Relaxed structures from a DFT study of cyclo[CH2CH2CH2CH2CH2CH2CH2CH2] adsorbed on Rh(111)

They can include metastable forms and reference structures, such as a clean host or a free molecule. Learned potentials proposed many of the starting structures, and made any amorphous part.

A slab (C8H16Rh64), relaxed in rev-vdW-DF2 with the first 32 atoms held:
88
Lattice="10.7803 0 0 -5.3901 9.336 0 0 0 25" pbc="T T F"
Rh 0 1.556 6
Rh 2.695 1.556 6
Rh 5.39 1.556 6
Rh 8.085 1.556 6
Rh -1.347 3.89 6
Rh 1.347 3.89 6
Rh 4.043 3.89 6
Rh 6.738 3.89 6
Rh -2.695 6.224 6
Rh 0 6.224 6
Rh 2.695 6.224 6
Rh 5.39 6.224 6
Rh -4.043 8.558 6
Rh -1.348 8.558 6
Rh 1.348 8.558 6
Rh 4.043 8.558 6
Rh 1.347 0.778 8.2
Rh 4.043 0.778 8.2
Rh 6.738 0.778 8.2
Rh 9.433 0.778 8.2
Rh 0 3.112 8.2
Rh 2.695 3.112 8.2
Rh 5.39 3.112 8.2
Rh 8.085 3.112 8.2
Rh -1.347 5.446 8.2
Rh 1.347 5.446 8.2
Rh 4.043 5.446 8.2
Rh 6.738 5.446 8.2
Rh -2.695 7.78 8.2
Rh 0 7.78 8.2
Rh 2.695 7.78 8.2
Rh 5.39 7.78 8.2
Rh 2.688 0.005 10.37
Rh 5.383 0.004 10.365
Rh 8.079 0.004 10.365
Rh 10.775 0.005 10.367
Rh 1.342 2.337 10.376
Rh 4.034 2.337 10.37
Rh 6.732 2.338 10.363
Rh 9.428 2.337 10.366
Rh -0.004 4.67 10.366
Rh 2.689 4.671 10.366
Rh 5.385 4.672 10.364
Rh 8.08 4.671 10.364
Rh -1.354 7.005 10.363
Rh 1.341 7.006 10.365
Rh 4.037 7.006 10.364
Rh 6.732 7.005 10.364
Rh -0.021 1.553 12.542
Rh 2.692 1.557 12.549
Rh 5.39 1.56 12.529
Rh 8.07 1.559 12.529
Rh -1.364 3.9 12.532
Rh 1.341 3.909 12.541
Rh 4.045 3.9 12.529
Rh 6.729 3.895 12.533
Rh -2.704 6.229 12.533
Rh -0.01 6.236 12.529
Rh 2.69 6.234 12.529
Rh 5.382 6.229 12.534
Rh -4.051 8.552 12.529
Rh -1.351 8.556 12.529
Rh 1.339 8.563 12.534
Rh 4.031 8.558 12.53
H 2.262 1.786 14.626
H 0.061 1.541 14.729
H 1.472 3.851 14.704
H 3.691 0.919 15.227
H -0.971 3.764 15.202
C 2.796 1.469 15.569
H 3.941 3.264 15.574
H -3.67 8.968 15.612
C 1.085 4.054 15.743
H 0.882 5.138 15.747
H 9.44 1.496 15.787
C -0.284 1.81 15.767
C -0.25 3.331 15.927
C 1.893 0.48 16.303
C 3.27 2.736 16.279
C 0.523 0.986 16.787
C 2.2 3.732 16.756
H -0.645 3.583 16.93
H 2.723 4.666 17.017
H 10.715 0.099 17.072
H 3.901 2.449 17.139
H 2.445 0.062 17.163
H 0.638 1.575 17.711
H 1.739 3.379 17.693

A slab (C8H16Rh64), relaxed in rev-vdW-DF2 with the first 32 atoms held:
88
Lattice="10.7803 0 0 -5.3901 9.336 0 0 0 25" pbc="T T F"
Rh 0 1.556 6
Rh 2.695 1.556 6
Rh 5.39 1.556 6
Rh 8.085 1.556 6
Rh -1.347 3.89 6
Rh 1.347 3.89 6
Rh 4.043 3.89 6
Rh 6.738 3.89 6
Rh -2.695 6.224 6
Rh 0 6.224 6
Rh 2.695 6.224 6
Rh 5.39 6.224 6
Rh -4.043 8.558 6
Rh -1.348 8.558 6
Rh 1.348 8.558 6
Rh 4.043 8.558 6
Rh 1.347 0.778 8.2
Rh 4.043 0.778 8.2
Rh 6.738 0.778 8.2
Rh 9.433 0.778 8.2
Rh 0 3.112 8.2
Rh 2.695 3.112 8.2
Rh 5.39 3.112 8.2
Rh 8.085 3.112 8.2
Rh -1.347 5.446 8.2
Rh 1.347 5.446 8.2
Rh 4.043 5.446 8.2
Rh 6.738 5.446 8.2
Rh -2.695 7.78 8.2
Rh 0 7.78 8.2
Rh 2.695 7.78 8.2
Rh 5.39 7.78 8.2
Rh 2.689 0.002 10.363
Rh 5.386 0.002 10.366
Rh 8.079 0.003 10.368
Rh 10.772 0.001 10.369
Rh 1.342 2.337 10.362
Rh 4.036 2.337 10.362
Rh 6.732 2.337 10.364
Rh 9.427 2.338 10.364
Rh -0.005 4.673 10.366
Rh 2.689 4.672 10.365
Rh 5.384 4.672 10.364
Rh 8.08 4.672 10.366
Rh -1.35 7.004 10.368
Rh 1.345 7.007 10.375
Rh 4.036 7.005 10.37
Rh 6.732 7.006 10.364
Rh -0.007 1.564 12.532
Rh 2.686 1.56 12.533
Rh 5.378 1.568 12.528
Rh 8.079 1.573 12.525
Rh -1.358 3.893 12.533
Rh 1.337 3.884 12.526
Rh 4.039 3.887 12.527
Rh 6.73 3.895 12.534
Rh -2.706 6.228 12.534
Rh -0.019 6.221 12.544
Rh 2.692 6.216 12.545
Rh 5.393 6.225 12.527
Rh -4.047 8.563 12.532
Rh -1.365 8.565 12.529
Rh 1.333 8.573 12.545
Rh 4.044 8.569 12.543
H 2.591 6.261 14.62
H 1.473 8.525 14.631
H 3.807 8.515 14.783
H 0.272 6.268 14.861
H 6.139 0.52 15.537
H 3.354 4.933 15.499
C 2.889 5.919 15.655
H 4.93 6.572 15.735
C 1.221 8.871 15.677
H -0.815 8.219 15.849
C 3.787 8.361 15.897
C 0.335 6.429 15.969
C 3.964 6.872 16.18
C 0.169 7.92 16.253
H 4.685 8.887 16.262
H -0.547 5.907 16.376
C 2.543 9.066 16.448
H 8.156 0.809 16.46
H 1.382 4.652 16.517
C 1.599 5.731 16.482
H 4.069 6.718 17.271
H 0.113 8.08 17.346
H 1.789 6.037 17.528
H 2.397 8.775 17.505

A slab (C8H16Rh64), relaxed in rev-vdW-DF2 with the first 32 atoms held:
88
Lattice="10.7803 0 0 -5.3901 9.336 0 0 0 25" pbc="T T F"
Rh 0 1.556 6
Rh 2.695 1.556 6
Rh 5.39 1.556 6
Rh 8.085 1.556 6
Rh -1.347 3.89 6
Rh 1.347 3.89 6
Rh 4.043 3.89 6
Rh 6.738 3.89 6
Rh -2.695 6.224 6
Rh 0 6.224 6
Rh 2.695 6.224 6
Rh 5.39 6.224 6
Rh -4.043 8.558 6
Rh -1.348 8.558 6
Rh 1.348 8.558 6
Rh 4.043 8.558 6
Rh 1.347 0.778 8.2
Rh 4.043 0.778 8.2
Rh 6.738 0.778 8.2
Rh 9.433 0.778 8.2
Rh 0 3.112 8.2
Rh 2.695 3.112 8.2
Rh 5.39 3.112 8.2
Rh 8.085 3.112 8.2
Rh -1.347 5.446 8.2
Rh 1.347 5.446 8.2
Rh 4.043 5.446 8.2
Rh 6.738 5.446 8.2
Rh -2.695 7.78 8.2
Rh 0 7.78 8.2
Rh 2.695 7.78 8.2
Rh 5.39 7.78 8.2
Rh 2.689 0.003 10.364
Rh 5.384 0.004 10.364
Rh 8.079 0.003 10.363
Rh 10.774 0.003 10.363
Rh 1.341 2.338 10.364
Rh 4.036 2.338 10.366
Rh 6.732 2.338 10.364
Rh 9.427 2.34 10.369
Rh -0.006 4.672 10.37
Rh 2.689 4.672 10.364
Rh 5.385 4.671 10.363
Rh 8.081 4.672 10.376
Rh -1.354 7.005 10.37
Rh 1.339 7.004 10.369
Rh 4.037 7.005 10.363
Rh 6.734 7.003 10.368
Rh -0.004 1.554 12.529
Rh 2.687 1.561 12.534
Rh 5.381 1.561 12.534
Rh 8.072 1.554 12.528
Rh 1.351 3.89 12.526
Rh 4.034 3.894 12.534
Rh 6.716 3.887 12.528
Rh 0.004 6.236 12.545
Rh 2.692 6.229 12.531
Rh 5.372 6.228 12.528
Rh -4.054 8.57 12.528
Rh -1.354 8.575 12.526
Rh 1.341 8.567 12.531
Rh 4.034 8.563 12.533
Rh -1.355 3.885 12.55
Rh -2.712 6.235 12.551
H -1.519 4.163 14.614
H -2.579 5.966 14.623
H -0.136 6.18 14.741
H -0.7 2.75 15.301
H -3.395 7.388 15.294
C -1.192 3.693 15.588
C -2.821 6.495 15.59
H 7.588 2.892 15.716
H 6.255 5.182 15.745
H 0.846 4.293 15.942
C -0.253 6.113 15.861
H -1.288 7.97 15.937
C -0.162 4.631 16.237
C -1.494 6.928 16.235
H 0.638 6.63 16.256
C 8.335 3.338 16.4
C 7.031 5.595 16.416
H 8.614 2.535 17.105
H 6.496 6.244 17.133
C 7.683 4.461 17.208
H -0.207 4.523 17.337
H -1.609 6.946 17.335
H 6.902 4.006 17.84
H -2.36 4.881 17.914

A slab (C8H16Rh64), relaxed in rev-vdW-DF2 with the first 32 atoms held:
88
Lattice="10.7803 0 0 -5.3901 9.336 0 0 0 25" pbc="T T F"
Rh 0 1.556 6
Rh 2.695 1.556 6
Rh 5.39 1.556 6
Rh 8.085 1.556 6
Rh -1.347 3.89 6
Rh 1.347 3.89 6
Rh 4.043 3.89 6
Rh 6.738 3.89 6
Rh -2.695 6.224 6
Rh 0 6.224 6
Rh 2.695 6.224 6
Rh 5.39 6.224 6
Rh -4.043 8.558 6
Rh -1.348 8.558 6
Rh 1.348 8.558 6
Rh 4.043 8.558 6
Rh 1.347 0.778 8.2
Rh 4.043 0.778 8.2
Rh 6.738 0.778 8.2
Rh 9.433 0.778 8.2
Rh 0 3.112 8.2
Rh 2.695 3.112 8.2
Rh 5.39 3.112 8.2
Rh 8.085 3.112 8.2
Rh -1.347 5.446 8.2
Rh 1.347 5.446 8.2
Rh 4.043 5.446 8.2
Rh 6.738 5.446 8.2
Rh -2.695 7.78 8.2
Rh 0 7.78 8.2
Rh 2.695 7.78 8.2
Rh 5.39 7.78 8.2
Rh 2.689 0.004 10.365
Rh 5.385 0.003 10.367
Rh 8.081 0.005 10.373
Rh 10.774 0.004 10.371
Rh 1.338 2.336 10.37
Rh 4.037 2.337 10.363
Rh 6.733 2.336 10.365
Rh 9.427 2.337 10.369
Rh -0.006 4.672 10.364
Rh 2.689 4.67 10.362
Rh 5.384 4.67 10.363
Rh 8.079 4.672 10.364
Rh -1.354 7.006 10.367
Rh 1.342 7.008 10.367
Rh 4.037 7.005 10.364
Rh 6.731 7.006 10.364
Rh -0.001 1.561 12.548
Rh 2.693 1.561 12.531
Rh 5.374 1.562 12.529
Rh 8.066 1.57 12.544
Rh -1.355 3.907 12.525
Rh 1.341 3.899 12.531
Rh 4.033 3.894 12.533
Rh 6.726 3.902 12.529
Rh -2.703 6.229 12.534
Rh -0.009 6.227 12.533
Rh 2.686 6.221 12.526
Rh 5.386 6.223 12.529
Rh -4.041 8.555 12.531
Rh -1.357 8.562 12.535
Rh 1.33 8.558 12.541
Rh 4.038 8.551 12.538
H -0.34 1.231 14.619
H 8.122 1.662 14.667
H 3.971 8.735 14.74
H 1.614 8.591 14.954
H 3.63 7.163 15.45
H 0.782 2.145 15.628
C -0.1 1.487 15.692
C 3.611 8.24 15.682
C 8.076 1.893 15.771
H 7.444 2.794 15.829
H -4.347 9.012 15.757
H -1.139 3.337 15.915
C 2.165 8.671 15.923
C -1.29 2.291 16.233
C 0.327 0.204 16.414
C 7.347 0.747 16.483
H 6.263 0.949 16.451
H 1.671 7.948 16.595
C 4.595 8.577 16.818
H 5.055 7.653 17.202
H 0.894 0.484 17.319
H -1.263 2.302 17.339
H 7.619 0.773 17.554
H 4.04 9.008 17.667
